Relaxed point defects in Bi2Ti4O11 (C2/m)

Each is one defect in a periodic cell, named by the atoms that it adds and removes. Nearby atoms may have rearranged, and its site needn't be the most stable one. Unless it was free, the lattice is the bulk crystal's, which may come from another functional.

Zn in place of one Ti atom (Bi10O55Ti19Zn, charge -2), loosely relaxed in r2SCAN:
85
Lattice="-6.9028 0 7.4618 -7.821 0 -7.4557 -7.3619 -9.4413 0.003" pbc="T T T"
O -12.448 -5.612 -7.042
Ti -6.941 -0.003 -5.86
O -13.843 -7.542 -5.711
O -8.487 0 -5.075
O -11.047 -7.435 -4.959
O -11.057 -3.79 -4.956
O -8.452 -3.768 -4.82
O -5.544 0 -4.327
O -12.997 -5.671 -4.163
Ti -12.77 -7.563 -3.993
Ti -12.807 -3.772 -3.942
Zn -9.838 -0.003 -3.556
Ti -9.754 -7.551 -3.514
Ti -9.75 -3.728 -3.441
O -9.629 -5.666 -3.17
O -16.93 -7.553 -3.139
O -9.57 -1.893 -3.14
O -14.125 -7.712 -2.65
O -6.765 -1.727 -2.655
O -14.115 -3.696 -2.613
O -11.517 -7.603 -2.462
O -4.155 -1.842 -2.465
O -11.5 -3.756 -2.443
O -11.637 -0.001 -2.441
O -8.687 -7.563 -1.771
O -15.961 -5.652 -1.809
O -8.599 -3.788 -1.81
Ti -15.604 -7.568 -1.647
Ti -8.271 -5.681 -1.617
Ti -15.635 -3.757 -1.615
Ti -8.242 -1.871 -1.649
O -16.016 -9.44 -1.292
Bi -12.118 -9.439 -1.072
Bi -19.518 -7.582 -0.994
Bi -12.112 -5.654 -1.014
Bi -4.759 -3.787 -1.024
Bi -12.147 -1.871 -0.992
O -10.072 -5.649 -0.37
O -2.69 -0.001 -0.37
O -17.46 -7.475 -0.343
O -10.092 -1.965 -0.342
O -14.509 -0.001 -0.169
O -14.705 -7.367 0.006
O -7.358 -5.656 0.01
O -14.724 -3.785 0.013
O -7.34 -2.076 0.002
O -11.862 -0.003 0.329
O -11.992 -7.531 0.369
O -11.993 -3.83 0.414
O -4.629 -1.916 0.369
Bi -9.748 -0.002 0.792
Bi -9.972 -7.636 1.132
Bi -17.284 -5.628 1.092
Bi -9.932 -3.815 1.085
Bi -2.607 -1.798 1.133
Ti -13.833 -7.545 1.604
Ti -6.49 -5.663 1.641
Ti -13.854 -3.782 1.643
Ti -6.469 -1.899 1.601
O -13.387 -1.903 1.747
O -6.122 -0.001 1.695
O -13.424 -5.652 1.831
O -6.062 -3.792 1.831
O -10.706 -9.439 2.317
O -10.597 -5.654 2.5
O -10.589 -2.004 2.498
O -15.326 -7.55 2.646
O -7.996 -5.676 2.633
O -7.966 -1.893 2.639
O -12.449 -7.555 3.172
O -5.086 -1.886 3.169
O -12.533 -3.77 3.29
Ti -12.347 -5.676 3.514
Ti -12.312 -1.884 3.466
Ti -4.996 -0.002 3.493
Ti -9.295 -1.887 3.944
Ti -9.289 -5.715 4.017
O -9.205 -0.001 4.239
O -9.169 -3.779 4.285
O -6.447 -0.001 4.619
O -13.657 -5.742 4.842
O -11.04 -5.689 5.014
O -8.228 -1.877 5.685
Ti -15.161 -9.44 5.816
O -9.617 -3.791 7.085

Zn in place of one Ti atom (Bi10O55Ti19Zn), loosely relaxed in r2SCAN:
85
Lattice="-6.9028 0 7.4618 -7.821 0 -7.4557 -7.3619 -9.4413 0.003" pbc="T T T"
O -12.44 -5.628 -7.029
O -16.017 -9.437 -6.14
Zn -6.586 -0.001 -5.86
O -13.84 -7.497 -5.609
O -11.046 -3.839 -4.949
O -8.443 -3.817 -4.826
O -12.957 -5.635 -4.136
O -5.416 0.001 -4.077
Ti -12.771 -7.547 -3.984
Ti -12.785 -3.764 -3.927
Ti -9.742 -7.517 -3.524
Ti -9.739 -3.768 -3.495
O -16.845 -7.633 -3.312
O -9.48 -1.811 -3.318
O -9.636 -5.637 -3.181
Ti -9.989 0 -3.245
O -14.067 -7.614 -2.566
O -14.112 -3.697 -2.61
O -6.703 -1.825 -2.563
O -11.473 -7.514 -2.434
O -11.475 -3.65 -2.445
O -4.111 -1.93 -2.434
O -11.572 -0.005 -2.402
O -8.694 -7.542 -1.781
O -15.989 -5.675 -1.81
O -8.629 -3.762 -1.81
O -16.123 -9.44 -1.643
Ti -15.583 -7.537 -1.627
Ti -8.253 -5.676 -1.598
Ti -15.613 -3.762 -1.598
Ti -8.223 -1.899 -1.627
Bi -4.803 0 -1.196
Bi -12.101 -5.764 -1.05
Bi -4.739 -3.68 -1.047
Bi -19.582 -7.416 -0.913
Bi -12.219 -2.026 -0.924
O -17.481 -7.499 -0.386
O -10.068 -5.656 -0.371
O -10.117 -1.94 -0.393
O -2.773 0.001 -0.386
O -14.781 -7.541 0.044
O -7.339 -5.671 0.015
O -14.703 -3.766 0.018
O -7.418 -1.899 0.041
O -0.128 -0.001 0.007
O -12.043 -7.574 0.347
O -4.68 -1.869 0.348
O -11.92 -0.006 0.337
O -11.981 -3.81 0.431
Bi -9.874 -0.003 0.864
Bi -9.949 -7.641 1.098
Bi -17.275 -5.604 1.063
Bi -9.914 -3.836 1.064
Bi -2.583 -1.799 1.092
Ti -13.81 -7.533 1.614
Ti -6.449 -1.909 1.614
Ti -6.458 -5.669 1.659
Ti -13.82 -3.774 1.66
O -13.4 -5.675 1.821
O -6.037 -3.769 1.816
O -6.095 -0.001 1.825
O -13.397 -1.946 1.864
O -17.928 -7.48 2.487
O -10.586 -5.6 2.509
O -10.57 -1.954 2.483
O -3.162 -0.001 2.534
O -7.983 -5.634 2.634
O -15.285 -7.538 2.694
O -7.927 -1.906 2.69
O -12.41 -7.577 3.177
O -5.053 -1.865 3.176
O -12.495 -3.805 3.322
Ti -12.326 -5.679 3.534
Ti -12.316 -1.897 3.478
Ti -5.089 -0.001 3.499
Ti -9.286 -1.92 3.935
Ti -9.281 -5.671 3.963
O -9.178 -3.805 4.275
O -9.202 -0.001 4.263
O -13.654 -5.744 4.849
O -13.691 -9.439 4.876
O -11.016 -5.796 5.014
O -8.232 -1.896 5.674
Ti -15.28 -9.44 5.774
O -9.609 -3.781 7.087

Zn in place of one Ti atom (Bi10O55Ti19Zn, charge +2), loosely relaxed in r2SCAN:
85
Lattice="-6.9028 0 7.4618 -7.821 0 -7.4557 -7.3619 -9.4413 0.003" pbc="T T T"
O -12.435 -5.64 -7.042
O -8.701 -0.051 -6.223
Zn -6.491 -0.002 -5.873
O -13.877 -7.512 -5.587
O -11.033 -3.722 -4.986
O -8.441 -3.822 -4.822
O -12.89 -5.626 -4.178
O -12.763 -9.439 -4.057
Ti -12.787 -7.548 -3.982
Ti -12.801 -3.756 -3.934
Ti -9.745 -7.495 -3.526
Ti -9.712 -3.747 -3.48
O -16.842 -7.63 -3.314
O -9.476 -1.808 -3.314
Ti -17.344 -9.437 -3.239
O -9.659 -5.632 -3.178
O -14.061 -7.568 -2.569
O -14.107 -3.72 -2.608
O -6.695 -1.849 -2.559
O -11.468 -3.669 -2.458
O -11.468 -7.529 -2.434
O -4.105 -1.909 -2.431
O -11.562 -0.001 -2.405
O -8.68 -7.548 -1.782
O -16.005 -5.671 -1.793
O -8.634 -3.765 -1.802
O -16.108 -9.437 -1.656
Ti -15.58 -7.54 -1.614
Ti -8.243 -5.672 -1.582
Ti -15.606 -3.77 -1.583
Ti -8.219 -1.891 -1.612
Bi -4.795 -0.028 -1.219
Bi -12.099 -5.761 -1.082
Bi -4.737 -3.717 -1.082
Bi -12.187 -2.032 -0.961
Bi -19.555 -7.42 -0.948
O -17.456 -7.496 -0.374
O -10.09 -1.946 -0.381
O -2.765 -0.021 -0.4
O -10.06 -5.705 -0.343
O -14.762 -7.553 0.037
O -7.332 -5.679 0.015
O -14.695 -3.769 0.016
O -7.404 -1.885 0.039
O -0.124 -0.021 0.068
O -11.886 -0.002 0.317
O -12.056 -7.546 0.364
O -11.985 -3.795 0.421
O -4.704 -1.868 0.359
Bi -17.21 -9.432 0.905
Bi -10.044 -7.562 1.102
Bi -17.281 -5.651 1.083
Bi -9.931 -3.772 1.08
Bi -2.697 -1.84 1.102
Ti -13.818 -7.534 1.618
Ti -13.817 -3.779 1.648
Ti -6.462 -1.906 1.62
Ti -6.454 -5.663 1.651
O -13.408 -5.672 1.836
O -6.038 -3.766 1.821
O -13.483 -9.439 1.865
O -13.428 -1.933 1.887
O -17.935 -7.496 2.473
O -10.578 -5.711 2.48
O -10.58 -1.951 2.476
O -3.166 -0.008 2.503
O -7.972 -5.619 2.645
O -15.309 -7.51 2.677
O -7.951 -1.93 2.674
O -12.422 -7.583 3.196
O -5.068 -1.858 3.192
O -12.439 -3.811 3.298
Ti -12.34 -5.688 3.53
Ti -12.334 -1.901 3.482
Ti -5.113 0 3.532
Ti -9.289 -1.942 3.935
Ti -9.257 -5.681 3.971
O -9.188 -0.001 4.236
O -9.2 -3.807 4.285
O -13.685 -9.439 4.928
O -13.651 -5.729 4.852
O -11.013 -5.76 5.015
O -8.21 -1.895 5.668
Ti -7.97 -0.003 5.725
O -9.602 -3.728 7.134

Zn in place of one Ti atom (Bi10O55Ti19Zn, charge +1, atomic moments summing to 0.9 μB), loosely relaxed in r2SCAN:
85
Lattice="-6.9028 0 7.4618 -7.821 0 -7.4557 -7.3619 -9.4413 0.003" pbc="T T T"
O -12.443 -5.625 -7.025
O -8.533 0.001 -6.225
Zn -6.379 -0.002 -5.846
O -13.852 -7.505 -5.588
O -11.032 -7.429 -4.972
O -11.042 -3.778 -4.963
O -8.441 -3.815 -4.814
O -12.95 -5.629 -4.129
O -5.348 0.001 -4.053
Ti -12.767 -7.534 -3.973
Ti -12.793 -3.755 -3.932
Ti -9.754 -7.484 -3.546
Ti -9.727 -3.752 -3.488
O -16.838 -7.644 -3.297
O -9.47 -1.799 -3.303
O -9.64 -5.628 -3.171
Ti -10.022 0 -3.25
O -14.06 -7.635 -2.563
O -14.1 -3.686 -2.591
O -6.696 -1.803 -2.56
O -11.465 -7.52 -2.421
O -11.472 -3.659 -2.444
O -4.101 -1.924 -2.422
O -11.596 -0.004 -2.392
O -8.685 -7.545 -1.777
O -15.976 -5.674 -1.811
O -8.616 -3.764 -1.813
Ti -15.579 -7.538 -1.628
Ti -8.248 -5.673 -1.591
Ti -15.609 -3.763 -1.591
Ti -8.217 -1.899 -1.628
O -8.798 0 -1.573
Bi -4.792 -0.005 -1.217
Bi -12.12 -5.743 -1.072
Bi -4.76 -3.704 -1.07
Bi -19.57 -7.398 -0.934
Bi -12.206 -2.045 -0.947
O -17.47 -7.469 -0.387
O -10.08 -5.674 -0.362
O -10.105 -1.973 -0.395
O -2.758 -0.001 -0.404
O -7.437 -9.435 0.035
O -14.779 -7.55 0.046
O -7.348 -5.683 0.025
O -14.708 -3.755 0.027
O -7.417 -1.889 0.045
O -11.847 -0.006 0.276
O -12.05 -7.552 0.352
O -11.986 -3.814 0.435
O -4.689 -1.889 0.351
Bi -9.774 -0.003 0.751
Bi -10.014 -7.556 1.078
Bi -17.256 -5.636 1.067
Bi -9.9 -3.803 1.066
Bi -2.651 -1.883 1.074
Ti -13.812 -7.536 1.618
Ti -6.45 -1.904 1.617
Ti -6.456 -5.662 1.661
Ti -13.819 -3.78 1.662
O -13.407 -5.673 1.834
O -6.042 -3.769 1.827
O -6.098 0 1.83
O -13.408 -1.937 1.886
O -10.583 -5.664 2.496
O -10.576 -2.003 2.485
O -3.15 0.001 2.537
O -7.979 -5.634 2.646
O -15.292 -7.527 2.689
O -7.931 -1.917 2.686
O -12.424 -7.58 3.187
O -5.064 -1.86 3.184
O -12.486 -3.811 3.33
Ti -12.334 -5.689 3.53
Ti -12.312 -1.911 3.49
Ti -5.109 0 3.523
Ti -9.297 -1.952 3.912
Ti -9.269 -5.685 3.971
O -9.213 -0.001 4.225
O -9.18 -3.814 4.287
O -13.713 -9.439 4.89
O -13.64 -5.753 4.87
O -11.014 -5.785 5.017
Ti -15.364 -9.439 5.691
O -8.222 -1.892 5.679
O -9.622 -3.762 7.097
